Crystal record: TiNbInC (P-3m1)

This crystal was built from HfNbInC (P-3m1; itself a constructed crystal) by replacing Hf by Ti.

We optimised the atoms and lattice with plane-wave r2SCAN in our DFT code, keeping the symmetry. For comparison we relaxed it with PBEsol (our DFT code) and the machine-learned potential MACE-MPA-0.

Computing times, on virtual CPUs of a shared AMD EPYC server
Method | k-points | One run
r2SCAN (our DFT code) | 14×14×3 | 60 s on 1 CPU
PBEsol (our DFT code) | 14×14×3 | 33 s on 1 CPU
OFR2 (VASP) | 14×14×3 | not given
r2SCAN+SOC (our DFT code) | 14×14×3 | 86 s on 2 CPUs
MACE-MPA-0 | n/a | under 1 s on 1 CPU
One run is the wall time to compute the 8-atom cell from scratch, at fixed geometry with those k-points, plus any analysis of its bands, orbitals and charges, which differs between methods.

The formation energy's elemental references include diamond-cubic C. The density of states is a broadened average over interpolated bands, and can be 20% or more from the value at the Fermi level itself.

{"space_group": "P-3m1 (No. 164)", "abc_angstrom": [3.151, 3.151, 14.331], "angles": [90, 90, 120], "sites": [["C", "1a", 0, 0, 0], ["C", "1b", 0, 0, 0.5], ["Nb", "2d", 0.3333, 0.6667, 0.4156], ["In", "2d", 0.6667, 0.3333, 0.2448], ["Ti", "2d", 0.3333, 0.6667, 0.0772]]}

At 0 K, PBEsol finds no imaginary vibration at the zone centre.

Property | r2SCAN | PBEsol | MACE-MPA-0
Formation energy (eV/atom) | −0.699 | −0.649 | −0.588
Volume per atom (Å³) | 15.41 | 15.07 | 15.76
Bulk modulus (GPa) | 154 | 156 | 147
Density of states at E_F (states/eV per atom) | 0.32 | 0.33 | n/a
Shear modulus (GPa) | 107 | 108 | 76
Debye temperature from elasticity (K) | 510 | 510 | 434
Highest phonon at Γ (cm⁻¹) | n/a | 659 | 531

It has no band gap in r2SCAN, and the states at the Fermi level are mainly Nb d and Ti d.